Relaxed structures: Al0.1875Ga0.8125N/Al0.5Ga0.5N on Al0.1875Ga0.8125N(0001)

Each layer is strained to the substrate's lattice, and an alloy is one quasirandom cell.

A superlattice of the two layers (Al20Ga28N48), relaxed in r2SCAN:
96
Lattice="6.334 0 0 -3.167 5.4854 0 0 0 30.6278" pbc="T T T"
N 1.586 0.954 0.637
N -0.004 3.617 0.623
N 3.17 3.613 0.62
N 4.747 0.955 0.702
Al 0.007 1.83 1.251
Al 3.159 1.833 1.264
Ga -1.586 4.571 1.258
Ga 1.586 4.561 1.263
N 0.003 1.83 3.146
N 3.163 1.871 3.168
N 1.618 4.548 3.223
N -1.619 4.551 3.22
Ga 1.584 0.92 3.817
Ga 4.75 0.921 3.808
Ga -0.001 3.651 3.826
Al 3.167 3.65 3.822
N 3.167 3.654 5.727
N 1.583 0.916 5.776
N 4.751 0.917 5.771
N -0.001 3.654 5.785
Ga -0.001 1.826 6.421
Ga 3.168 1.833 6.409
Ga -1.59 4.569 6.41
Ga 1.59 4.57 6.407
N -0.001 1.826 8.38
N 3.168 1.828 8.369
N -1.586 4.573 8.377
N 1.586 4.574 8.375
Ga 1.586 0.917 9.024
Ga 4.748 0.916 9.026
Ga 0.001 3.657 9.015
Ga 3.166 3.654 9.017
N 1.586 0.954 10.997
N 4.748 0.952 11
N 0.001 3.619 10.978
N 3.166 3.615 10.973
Al 0.001 1.825 11.58
Al 3.166 1.828 11.592
Ga -1.586 4.571 11.592
Ga 1.586 4.57 11.599
N 0.002 1.826 13.475
N 3.166 1.868 13.497
N -1.618 4.553 13.55
N 1.619 4.551 13.563
Ga 4.751 0.924 14.149
Ga 1.584 0.919 14.152
Ga -0.004 3.649 14.155
Al 3.172 3.648 14.152
N 1.584 0.914 16.124
N 4.753 0.957 16.113
N -0.036 3.632 16.114
N 3.207 3.632 16.053
Al 0.005 1.827 16.7
Al 3.164 1.834 16.684
Al -1.589 4.569 16.69
Ga 1.592 4.564 16.687
N 0.035 1.846 18.595
N 3.132 1.852 18.577
N 1.588 4.531 18.64
N -1.588 4.571 18.6
Al 1.589 0.914 19.189
Ga 4.745 0.921 19.207
Al -0.006 3.656 19.19
Al 3.174 3.651 19.201
N 1.623 0.933 21.093
N 3.17 3.614 21.097
N -0.002 3.659 21.083
N 4.714 0.934 21.162
Ga 0.009 1.83 21.736
Al 3.16 1.834 21.744
Ga -1.587 4.572 21.736
Ga 1.588 4.562 21.746
N 3.16 1.872 23.65
N 0.004 1.83 23.686
N 1.617 4.55 23.714
N -1.62 4.555 23.698
Ga 1.59 0.916 24.321
Ga 4.742 0.922 24.307
Ga -0.006 3.659 24.321
Al 3.171 3.651 24.309
N 3.206 3.635 26.215
N 1.585 0.913 26.291
N 4.748 0.957 26.273
N -0.038 3.638 26.279
Al 3.163 1.835 26.85
Al 0.003 1.828 26.856
Al -1.59 4.571 26.857
Ga 1.59 4.568 26.851
N 3.13 1.851 28.743
N 0.034 1.847 28.75
N 1.585 4.533 28.805
N -1.588 4.573 28.767
Al 1.584 0.918 29.355
Ga 4.747 0.924 29.374
Al -0.007 3.653 29.356
Al 3.172 3.652 29.36

A superlattice of the two layers (Al16Ga32N48), relaxed in r2SCAN:
96
Lattice="6.334 0 0 -3.167 5.4854 0 0 0 30.6278" pbc="T T T"
N 0.003 1.831 0.643
N 3.163 1.873 0.607
N 1.618 4.55 0.661
N -1.619 4.553 0.659
Ga 1.591 0.918 1.265
Ga 4.743 0.918 1.257
Ga 0 3.661 1.273
Al 3.167 3.652 1.26
N 1.586 0.915 3.215
N 4.748 0.916 3.21
N -0.001 3.658 3.223
N 3.168 3.655 3.16
Ga -0.001 1.827 3.848
Ga 3.167 1.835 3.842
Ga -1.591 4.569 3.843
Ga 1.591 4.57 3.84
N -0.001 1.826 5.801
N 3.167 1.829 5.793
N -1.587 4.574 5.802
N 1.586 4.574 5.799
Ga 1.585 0.918 6.444
Ga 4.748 0.917 6.444
Ga 0 3.656 6.433
Ga 3.166 3.654 6.437
N 1.586 0.954 8.411
N 4.747 0.953 8.411
N 0 3.618 8.389
N 3.166 3.615 8.385
Al -0.001 1.826 8.991
Al 3.167 1.829 9.002
Ga -1.586 4.57 9.003
Ga 1.585 4.57 9.006
N -0.001 1.828 10.881
N 3.167 1.869 10.901
N -1.619 4.55 10.955
N 1.618 4.551 10.959
Ga 1.584 0.919 11.544
Ga 4.749 0.92 11.549
Al 3.168 3.65 11.55
Ga -0.002 3.651 11.556
N 3.169 3.654 13.446
N 1.583 0.913 13.497
N 4.751 0.915 13.507
N -0.002 3.654 13.508
Ga 0.003 1.826 14.145
Ga 3.164 1.835 14.131
Ga -1.592 4.568 14.136
Ga 1.592 4.564 14.129
N 0.035 1.845 16.102
N 3.131 1.85 16.084
N 1.588 4.53 16.09
N -1.588 4.571 16.109
Al 1.588 0.913 16.679
Ga 4.745 0.912 16.686
Al -0.001 3.659 16.668
Al 3.167 3.654 16.68
N 1.623 0.932 18.573
N 4.713 0.931 18.636
N 3.167 3.615 18.571
N 0.002 3.661 18.556
Ga 0.008 1.831 19.204
Al 3.16 1.834 19.214
Ga -1.586 4.571 19.206
Ga 1.588 4.562 19.225
N 0.004 1.83 21.149
N 3.161 1.871 21.114
N 1.617 4.549 21.184
N -1.619 4.554 21.162
Ga 1.59 0.916 21.781
Ga 4.743 0.922 21.77
Al 3.172 3.65 21.769
Ga -0.006 3.658 21.785
N 1.586 0.913 23.744
N 4.75 0.957 23.729
N -0.037 3.637 23.735
N 3.208 3.633 23.666
Al 0.004 1.827 24.31
Al 3.164 1.836 24.299
Al -1.59 4.569 24.307
Ga 1.593 4.566 24.299
N 0.035 1.846 26.199
N 3.131 1.853 26.184
N 1.589 4.532 26.245
N -1.589 4.572 26.208
Al 1.588 0.915 26.793
Ga 4.745 0.922 26.808
Al -0.006 3.656 26.791
Al 3.174 3.651 26.804
N 1.623 0.933 28.691
N 3.171 3.614 28.692
N -0.002 3.659 28.676
N 4.714 0.935 28.755
Ga 0.008 1.831 29.328
Al 3.161 1.835 29.335
Ga -1.586 4.571 29.33
Ga 1.588 4.562 29.333
